Relaxed structures from a DFT study of these cases:
- MoO2Cl2 adsorbed on a full inhibitor layer of trimethoxy(propyl)silane (bound by Si(nPr)(OMe)3 → SiC5H13O2* + CH2O* + ½ H2; 2.0 per nm²) on bare W(110)
- the reaction MoO2Cl2 → MoO2Cl* + Cl* at a full inhibitor layer of trimethoxy(propyl)silane (bound by Si(nPr)(OMe)3 → SiC5H13O2* + CH2O* + ½ H2; 2.0 per nm²) on bare W(110)
- the reaction MoO2Cl2 → MoO2Cl* + Cl* at a full inhibitor layer of trimethoxy(propyl)silane (bound by Si(nPr)(OMe)3 → SiC5H13O2* + CH2O* + ½ H2; 2.0 per nm²), less one molecule per cell, on bare W(110)

They can include metastable forms and reference structures, such as a clean host or a free molecule. Learned potentials proposed many of the starting structures, and made any amorphous part.

A slab (C12Cl2H30MoO8Si2W84), relaxed in r2SCAN+rVV10 with the first 42 atoms held:
139
Lattice="12.9382 0 0 -5.9863 11.47 0 0 0 25" pbc="T T F"
W 3.862 0.273 6
W 11.586 0.819 6
W 6.373 1.365 6
W 1.159 1.912 6
W 8.883 2.458 6
W 3.669 3.004 6
W -1.545 3.55 6
W 6.179 4.096 6
W 0.965 4.643 6
W 8.69 5.189 6
W 3.476 5.735 6
W -1.738 6.281 6
W 5.986 6.827 6
W 0.772 7.374 6
W 8.497 7.92 6
W 3.283 8.466 6
W -1.931 9.012 6
W 5.793 9.558 6
W 0.579 10.104 6
W -4.635 10.651 6
W 3.09 11.197 6
W 0 0 8.235
W 7.724 0.546 8.235
W 2.51 1.092 8.235
W 10.235 1.639 8.235
W 5.021 2.185 8.235
W -0.193 2.731 8.235
W 7.531 3.277 8.235
W 2.317 3.823 8.235
W 10.042 4.37 8.235
W 4.828 4.916 8.235
W -0.386 5.462 8.235
W 7.338 6.008 8.235
W 2.124 6.554 8.235
W -3.09 7.101 8.235
W 4.635 7.647 8.235
W -0.579 8.193 8.235
W 7.145 8.739 8.235
W 1.931 9.285 8.235
W -3.283 9.832 8.235
W 4.441 10.378 8.235
W -0.772 10.924 8.235
W 1.174 1.926 10.447
W 3.873 0.282 10.491
W 11.601 0.828 10.454
W 6.386 1.371 10.484
W 8.879 2.467 10.459
W 3.684 2.996 10.476
W -1.539 3.532 10.477
W 6.179 4.098 10.503
W 0.945 4.643 10.48
W 8.673 5.204 10.453
W 3.486 5.731 10.488
W -1.739 6.288 10.481
W 5.99 6.823 10.455
W 0.802 7.365 10.454
W 8.494 7.919 10.481
W 3.27 8.453 10.493
W -1.944 9.019 10.455
W 5.772 9.545 10.469
W 0.568 10.103 10.462
W -4.643 10.662 10.457
W 3.086 11.175 10.467
W 10.034 4.368 12.543
W 7.691 0.53 12.568
W 10.234 1.569 12.65
W 4.825 4.948 12.648
W -0.561 8.163 12.563
W 7.17 8.753 12.63
W -5.969 11.459 12.55
W 2.465 1.096 12.681
W 5.047 2.176 12.722
W 2.358 3.819 12.657
W -0.397 5.488 12.69
W 7.329 6.017 12.704
W -3.099 7.225 12.72
W 4.572 7.669 12.704
W 1.897 9.308 12.695
W -3.293 9.838 12.66
W 4.447 10.354 12.651
W -0.8 10.936 12.664
W -0.166 2.687 12.844
W 7.583 3.276 12.756
W 2.107 6.49 12.763
O -1.771 5.065 14.154
C -1.974 8.609 14.347
O -2.045 10.049 14.315
O 8.597 6.553 14.351
C 7.449 7.346 14.47
H -0.855 8.357 14.529
Mo 10.585 3.107 14.643
H 7.698 8.445 14.634
O -0.465 2.769 14.749
Si 3.08 2.792 14.831
O 2.17 9.243 14.819
O 2.568 1.12 14.876
O 4.784 2.387 14.866
O 2.236 6.655 14.944
Si 3.387 7.976 14.917
Cl 10.255 0.584 15.056
Cl 8.148 3.439 15.285
H 6.806 6.998 15.273
H -2.45 8.215 15.25
H 0.429 10.113 15.457
H -4.399 10.919 15.524
H 0.638 0.961 15.645
H 6.379 1.349 15.618
H 0.698 5.467 15.579
H 0.385 7.212 15.718
C 1.627 0.511 15.768
H 4.793 0.537 15.814
C 1.142 6.432 15.832
H 6.131 9.422 15.832
C 5.325 1.491 15.852
C 1.421 9.89 15.852
H 1.922 10.821 16.127
H 3.654 5.354 16.35
C 2.811 3.385 16.602
H 1.772 3.71 16.722
H 1.341 9.24 16.725
H 1.973 0.638 16.796
H 5.225 1.947 16.839
H 5.693 7.044 16.804
C 3.867 8.213 16.752
H 4.816 4.162 16.853
H 1.507 6.412 16.862
C 6.203 9.157 16.891
C 3.784 4.493 17.012
H 3.606 9.249 17
H 7.25 8.95 17.126
C 5.301 7.975 17.226
H 2.938 2.526 17.274
H 3.177 7.588 17.333
H 5.896 10.038 17.46
H 5.304 7.827 18.311
C 3.609 4.909 18.468
H 2.592 5.266 18.657
H 4.304 5.702 18.749
H 3.781 4.061 19.136

A slab (C12Cl2H30MoO8Si2W84), relaxed in r2SCAN+rVV10 with the first 42 atoms held:
139
Lattice="12.9382 0 0 -5.9863 11.47 0 0 0 25" pbc="T T F"
W 3.862 0.273 6
W 11.586 0.819 6
W 6.373 1.365 6
W 1.159 1.912 6
W 8.883 2.458 6
W 3.669 3.004 6
W -1.545 3.55 6
W 6.179 4.096 6
W 0.965 4.643 6
W 8.69 5.189 6
W 3.476 5.735 6
W -1.738 6.281 6
W 5.986 6.827 6
W 0.772 7.374 6
W 8.497 7.92 6
W 3.283 8.466 6
W -1.931 9.012 6
W 5.793 9.558 6
W 0.579 10.104 6
W -4.635 10.651 6
W 3.09 11.197 6
W 0 0 8.235
W 7.724 0.546 8.235
W 2.51 1.092 8.235
W 10.235 1.639 8.235
W 5.021 2.185 8.235
W -0.193 2.731 8.235
W 7.531 3.277 8.235
W 2.317 3.823 8.235
W 10.042 4.37 8.235
W 4.828 4.916 8.235
W -0.386 5.462 8.235
W 7.338 6.008 8.235
W 2.124 6.554 8.235
W -3.09 7.101 8.235
W 4.635 7.647 8.235
W -0.579 8.193 8.235
W 7.145 8.739 8.235
W 1.931 9.285 8.235
W -3.283 9.832 8.235
W 4.441 10.378 8.235
W -0.772 10.924 8.235
W 5.992 6.824 10.435
W 3.871 0.275 10.493
W 11.59 0.812 10.453
W 6.385 1.377 10.479
W 1.17 1.912 10.461
W 8.897 2.467 10.471
W 3.677 2.992 10.477
W -1.531 3.516 10.469
W 6.171 4.098 10.478
W 0.955 4.662 10.465
W 8.673 5.19 10.475
W 3.479 5.736 10.48
W -1.741 6.286 10.471
W 0.794 7.36 10.466
W 8.492 7.916 10.479
W 3.259 8.455 10.477
W -1.94 9.007 10.475
W 5.778 9.555 10.462
W 0.563 10.1 10.468
W -4.64 10.657 10.454
W 3.097 11.202 10.482
W 7.707 0.544 12.554
W -0.201 2.692 12.61
W 2.402 3.824 12.639
W 10.044 4.383 12.591
W 4.833 4.941 12.635
W 4.58 7.653 12.645
W -0.558 8.118 12.608
W 7.171 8.774 12.636
W 4.474 10.367 12.615
W 6.943 11.466 12.593
W 2.451 1.085 12.694
W 5.041 2.157 12.71
W -0.351 5.445 12.671
W 7.312 6.036 12.681
W -3.077 7.161 12.727
W 1.909 9.3 12.678
W -3.314 9.831 12.662
W -0.802 10.925 12.668
W 10.248 1.592 12.83
W 7.516 3.295 12.814
W 2.135 6.501 12.79
O -2.048 10.024 14.298
O 8.491 6.534 14.367
C -1.964 8.58 14.356
C 7.383 7.378 14.473
H -0.853 8.351 14.587
H 7.69 8.463 14.643
O 10.148 1.805 14.793
Si 3.116 2.775 14.819
O 7.678 3.294 14.795
Cl -0.406 3.952 14.784
Si 3.501 8.03 14.846
O 2.333 9.33 14.805
O 2.546 1.112 14.893
O 4.799 2.347 14.854
Mo 9.502 3.521 14.888
O 2.338 6.752 15.005
H -2.474 8.19 15.242
H 6.708 7.062 15.267
H -4.692 11.08 15.489
H 0.569 1.237 15.553
C 1.481 0.657 15.734
H 6.437 1.433 15.653
H 0.604 10.024 15.676
H 4.356 10.932 15.707
H 2 11.133 15.736
H 4.911 0.488 15.773
C 5.367 1.478 15.846
H 0.539 7.47 15.767
H 6.11 9.2 15.846
C 1.684 10.09 15.823
C 1.32 6.747 16.011
H 0.883 5.753 16.053
H 3.702 5.338 16.272
C 4.339 8.176 16.536
C 2.855 3.391 16.583
Cl 9.952 4.979 16.636
H 1.823 3.732 16.708
H 4.812 7.2 16.696
C 5.397 9.281 16.671
C 4.834 10.693 16.662
H 1.781 0.747 16.78
H 5.191 1.905 16.836
H 4.868 4.16 16.811
H 1.959 9.707 16.807
H 5.624 11.435 16.8
C 3.838 4.501 16.961
H 1.77 6.994 16.975
H 2.981 2.54 17.266
H 3.599 8.275 17.341
H 4.098 10.843 17.456
H 5.967 9.118 17.593
C 3.662 4.966 18.402
H 2.646 5.329 18.576
H 4.358 5.77 18.656
H 3.836 4.143 19.1

A slab (C12Cl2H30MoO8Si2W84), relaxed in r2SCAN+rVV10 with the first 42 atoms held:
139
Lattice="12.9382 0 0 -5.9863 11.47 0 0 0 25" pbc="T T F"
W 3.862 0.273 6
W 11.586 0.819 6
W 6.373 1.365 6
W 1.159 1.912 6
W 8.883 2.458 6
W 3.669 3.004 6
W -1.545 3.55 6
W 6.179 4.096 6
W 0.965 4.643 6
W 8.69 5.189 6
W 3.476 5.735 6
W -1.738 6.281 6
W 5.986 6.827 6
W 0.772 7.374 6
W 8.497 7.92 6
W 3.283 8.466 6
W -1.931 9.012 6
W 5.793 9.558 6
W 0.579 10.104 6
W -4.635 10.651 6
W 3.09 11.197 6
W 0 0 8.235
W 7.724 0.546 8.235
W 2.51 1.092 8.235
W 10.235 1.639 8.235
W 5.021 2.185 8.235
W -0.193 2.731 8.235
W 7.531 3.277 8.235
W 2.317 3.823 8.235
W 10.042 4.37 8.235
W 4.828 4.916 8.235
W -0.386 5.462 8.235
W 7.338 6.008 8.235
W 2.124 6.554 8.235
W -3.09 7.101 8.235
W 4.635 7.647 8.235
W -0.579 8.193 8.235
W 7.145 8.739 8.235
W 1.931 9.285 8.235
W -3.283 9.832 8.235
W 4.441 10.378 8.235
W -0.772 10.924 8.235
W 0.965 4.665 10.443
W 5.995 6.821 10.444
W 0.803 7.382 10.447
W -4.631 10.658 10.443
W 3.865 0.28 10.492
W 11.589 0.803 10.46
W 6.388 1.374 10.486
W 1.157 1.92 10.466
W 8.896 2.471 10.484
W 3.675 2.992 10.47
W -1.538 3.527 10.455
W 6.172 4.103 10.473
W 8.697 5.172 10.523
W 3.483 5.734 10.482
W -1.747 6.276 10.471
W 8.494 7.904 10.484
W 3.269 8.458 10.48
W -1.939 9.011 10.462
W 5.778 9.556 10.471
W 0.565 10.112 10.47
W 3.083 11.194 10.486
W 0.006 0.016 12.609
W 7.701 0.544 12.617
W -0.176 2.772 12.585
W 4.812 4.946 12.617
W -0.341 5.457 12.583
W -0.555 8.147 12.579
W 7.176 8.744 12.61
W -3.32 9.831 12.642
W 4.424 10.319 12.634
W 2.429 1.095 12.713
W 10.214 1.65 12.725
W 5.014 2.171 12.698
W 2.347 3.823 12.668
W 7.307 6.024 12.699
W 2.132 6.515 12.744
W -3.039 7.187 12.721
W 4.57 7.657 12.701
W 1.909 9.322 12.699
W -0.798 10.941 12.666
W 7.487 3.279 12.782
W 10.176 4.368 12.763
O 8.573 6.536 14.334
C -1.957 8.593 14.345
O -2.052 10.036 14.286
Cl 11.352 0.086 14.547
C 7.452 7.366 14.457
H -0.837 8.38 14.557
H 7.74 8.454 14.619
O 7.429 3.5 14.748
O 4.8 2.376 14.847
Si 3.116 2.811 14.827
O 10.127 4.379 14.772
O 2.16 9.204 14.823
O 2.577 1.134 14.895
Mo 9.146 2.857 14.89
O 2.247 6.621 14.938
Si 3.39 7.95 14.921
H -2.447 8.21 15.245
H 6.798 7.035 15.259
H 0.659 5.476 15.522
H 0.413 10.057 15.473
H -4.662 11.104 15.497
H 6.4 1.323 15.566
H 0.416 7.226 15.727
C 1.624 0.629 15.83
H 4.81 0.553 15.84
C 5.36 1.497 15.833
C 1.141 6.413 15.813
H 0.741 1.274 15.87
H 6.218 9.307 15.896
C 1.406 9.837 15.865
H 1.902 10.766 16.151
H 3.712 5.379 16.379
C 2.876 3.404 16.604
Cl 9.303 1.399 16.701
H 1.844 3.74 16.749
H 1.331 9.177 16.73
H 2.087 0.567 16.817
H 5.311 1.979 16.812
H 4.887 4.176 16.822
H 1.501 6.338 16.842
H 5.655 6.962 16.832
C 3.869 8.198 16.754
C 3.859 4.502 17.015
C 6.238 9.05 16.957
H 3.65 9.249 16.978
H 7.266 8.809 17.235
H 3.008 2.54 17.268
H 3.142 7.616 17.334
C 5.284 7.901 17.255
H 5.935 9.946 17.507
H 5.256 7.744 18.338
C 3.712 4.879 18.485
H 2.703 5.244 18.699
H 4.422 5.654 18.778
H 3.883 4.011 19.125

A slab (C12H30O6Si2W84), relaxed in r2SCAN+rVV10 with the first 42 atoms held:
134
Lattice="12.9382 0 0 -5.9863 11.47 0 0 0 27.5" pbc="T T F"
W 3.862 0.273 6
W 11.586 0.819 6
W 6.373 1.365 6
W 1.159 1.912 6
W 8.883 2.458 6
W 3.669 3.004 6
W -1.545 3.55 6
W 6.179 4.096 6
W 0.965 4.643 6
W 8.69 5.189 6
W 3.476 5.735 6
W -1.738 6.281 6
W 5.986 6.827 6
W 0.772 7.374 6
W 8.497 7.92 6
W 3.283 8.466 6
W -1.931 9.012 6
W 5.793 9.558 6
W 0.579 10.104 6
W -4.635 10.651 6
W 3.09 11.197 6
W 0 0 8.235
W 7.724 0.546 8.235
W 2.51 1.092 8.235
W 10.235 1.639 8.235
W 5.021 2.185 8.235
W -0.193 2.731 8.235
W 7.531 3.277 8.235
W 2.317 3.823 8.235
W 10.042 4.37 8.235
W 4.828 4.916 8.235
W -0.386 5.462 8.235
W 7.338 6.008 8.235
W 2.124 6.554 8.235
W -3.09 7.101 8.235
W 4.635 7.647 8.235
W -0.579 8.193 8.235
W 7.145 8.739 8.235
W 1.931 9.285 8.235
W -3.283 9.832 8.235
W 4.441 10.378 8.235
W -0.772 10.924 8.235
W 6.011 6.814 10.448
W 3.864 0.28 10.497
W 11.578 0.817 10.466
W 6.374 1.355 10.471
W 1.155 1.927 10.471
W 8.882 2.451 10.462
W 3.677 2.993 10.479
W -1.548 3.545 10.476
W 6.181 4.101 10.485
W 0.962 4.663 10.454
W 8.707 5.196 10.492
W 3.485 5.728 10.484
W -1.736 6.29 10.466
W 0.802 7.373 10.453
W 8.495 7.912 10.49
W 3.267 8.455 10.477
W -1.941 9.009 10.474
W 5.783 9.555 10.463
W 0.562 10.108 10.474
W -4.647 10.659 10.455
W 3.084 11.185 10.476
W 7.717 0.556 12.611
W 10.228 1.617 12.644
W -0.202 2.723 12.632
W 7.574 3.259 12.614
W 10.072 4.347 12.601
W 4.833 4.93 12.643
W -0.378 5.432 12.604
W 4.594 7.66 12.64
W -0.548 8.135 12.597
W 7.172 8.755 12.644
W 4.463 10.389 12.631
W 6.934 11.468 12.602
W 2.444 1.094 12.704
W 5.041 2.172 12.716
W 2.335 3.825 12.68
W 7.36 5.995 12.743
W 2.124 6.511 12.743
W -3.047 7.163 12.746
W 1.913 9.315 12.683
W -3.32 9.834 12.657
W -0.794 10.932 12.669
O -2.044 10.025 14.29
O 8.554 6.564 14.409
C -1.941 8.58 14.36
C 7.416 7.376 14.502
H -0.825 8.374 14.585
H 7.682 8.476 14.659
Si 3.094 2.79 14.828
Si 3.47 7.949 14.829
O 2.322 9.266 14.822
O 2.556 1.115 14.909
O 4.789 2.372 14.868
O 2.298 6.675 14.96
H 6.751 7.054 15.304
H -2.442 8.202 15.255
H -4.723 11.107 15.478
H 0.602 1.283 15.619
H 6.446 1.498 15.678
H 0.622 5.744 15.669
H 5.74 9.516 15.722
H 0.716 10.143 15.749
H 2.217 11.103 15.742
H 4.961 0.502 15.754
C 1.498 0.666 15.757
H 0.607 7.518 15.832
C 5.37 1.511 15.854
C 1.229 6.622 15.901
C 1.802 10.096 15.856
H 3.706 5.358 16.31
C 4.302 8.113 16.517
C 2.843 3.413 16.596
H 4.952 7.236 16.627
C 5.145 9.388 16.635
H 1.816 3.776 16.712
H 4.491 10.266 16.672
H 1.827 0.704 16.798
H 5.155 1.907 16.849
H 4.864 4.159 16.809
H 2.07 9.688 16.832
H 1.645 6.534 16.908
C 3.84 4.508 16.982
H 2.946 2.564 17.285
H 3.581 8.049 17.343
H 6.771 8.55 17.794
C 6.066 9.384 17.849
H 6.645 10.309 17.915
C 3.699 4.951 18.434
H 2.688 5.313 18.64
H 4.401 5.75 18.682
H 5.499 9.277 18.777
H 3.887 4.117 19.115

A slab (C12Cl2H30MoO8Si2W84), relaxed in r2SCAN+rVV10 with the first 42 atoms held:
139
Lattice="12.9382 0 0 -5.9863 11.47 0 0 0 25" pbc="T T F"
W 3.862 0.273 6
W 11.586 0.819 6
W 6.373 1.365 6
W 1.159 1.912 6
W 8.883 2.458 6
W 3.669 3.004 6
W -1.545 3.55 6
W 6.179 4.096 6
W 0.965 4.643 6
W 8.69 5.189 6
W 3.476 5.735 6
W -1.738 6.281 6
W 5.986 6.827 6
W 0.772 7.374 6
W 8.497 7.92 6
W 3.283 8.466 6
W -1.931 9.012 6
W 5.793 9.558 6
W 0.579 10.104 6
W -4.635 10.651 6
W 3.09 11.197 6
W 0 0 8.235
W 7.724 0.546 8.235
W 2.51 1.092 8.235
W 10.235 1.639 8.235
W 5.021 2.185 8.235
W -0.193 2.731 8.235
W 7.531 3.277 8.235
W 2.317 3.823 8.235
W 10.042 4.37 8.235
W 4.828 4.916 8.235
W -0.386 5.462 8.235
W 7.338 6.008 8.235
W 2.124 6.554 8.235
W -3.09 7.101 8.235
W 4.635 7.647 8.235
W -0.579 8.193 8.235
W 7.145 8.739 8.235
W 1.931 9.285 8.235
W -3.283 9.832 8.235
W 4.441 10.378 8.235
W -0.772 10.924 8.235
W 0.965 4.663 10.447
W 5.998 6.819 10.435
W 0.802 7.38 10.448
W -4.63 10.657 10.44
W 3.866 0.279 10.492
W 11.588 0.804 10.462
W 6.389 1.373 10.486
W 1.157 1.921 10.466
W 8.895 2.473 10.483
W 3.675 2.991 10.47
W -1.538 3.528 10.455
W 6.173 4.103 10.475
W 8.696 5.174 10.525
W 3.48 5.729 10.477
W -1.748 6.277 10.473
W 8.493 7.904 10.486
W 3.267 8.46 10.474
W -1.939 9.009 10.466
W 5.779 9.559 10.468
W 0.565 10.112 10.474
W 3.084 11.197 10.488
W 0.009 0.014 12.605
W 7.704 0.543 12.62
W -0.173 2.778 12.586
W 4.81 4.938 12.618
W -0.343 5.457 12.586
W -0.551 8.144 12.589
W 7.17 8.747 12.614
W -3.325 9.83 12.641
W 4.428 10.321 12.637
W 2.429 1.093 12.711
W 10.211 1.657 12.729
W 5.017 2.17 12.696
W 2.354 3.815 12.683
W 7.306 6.033 12.711
W 2.127 6.512 12.738
W -3.049 7.188 12.731
W 4.581 7.651 12.652
W 1.919 9.32 12.698
W -0.792 10.935 12.668
W 7.488 3.279 12.783
W 10.171 4.375 12.757
C -1.964 8.583 14.345
O -2.058 10.028 14.281
O 8.537 6.556 14.364
Cl 11.36 0.127 14.529
C 7.411 7.38 14.483
H -0.841 8.379 14.559
H 7.687 8.473 14.646
Si 3.132 2.776 14.844
O 7.432 3.496 14.751
O 10.119 4.402 14.767
O 2.327 9.231 14.845
O 2.576 1.105 14.89
O 4.809 2.315 14.851
Mo 9.155 2.874 14.895
O 2.239 6.63 14.927
Si 3.437 7.89 14.854
H -2.45 8.206 15.249
H 6.75 7.049 15.284
H -4.635 11.052 15.489
H 4.912 0.372 15.583
H 6.421 1.338 15.643
H 0.641 5.565 15.624
H 0.449 7.33 15.722
C 1.654 0.57 15.838
C 5.341 1.357 15.779
C 1.154 6.505 15.843
H 0.548 9.746 15.759
H 0.769 1.208 15.92
C 1.622 9.854 15.924
H 1.887 10.911 15.943
H 5.787 9.309 16.057
H 3.591 5.325 16.265
H 5.672 3.991 16.524
C 2.83 3.352 16.621
H 4.859 7.037 16.623
C 4.221 7.926 16.569
Cl 9.341 1.445 16.725
H 1.757 3.57 16.69
H 2.146 0.488 16.809
H 5.108 1.674 16.796
H 1.543 6.488 16.863
C 5.063 9.166 16.866
H 1.909 9.39 16.869
H 4.434 10.062 16.858
C 3.638 4.58 17.06
H 3.012 2.519 17.312
C 5.099 4.308 17.397
H 3.462 7.785 17.351
H 5.574 5.211 17.79
H 3.155 5.03 17.935
H 5.192 3.539 18.169
H 6.478 8.209 18.202
C 5.8 9.067 18.196
H 6.39 9.965 18.393
H 5.099 8.94 19.025
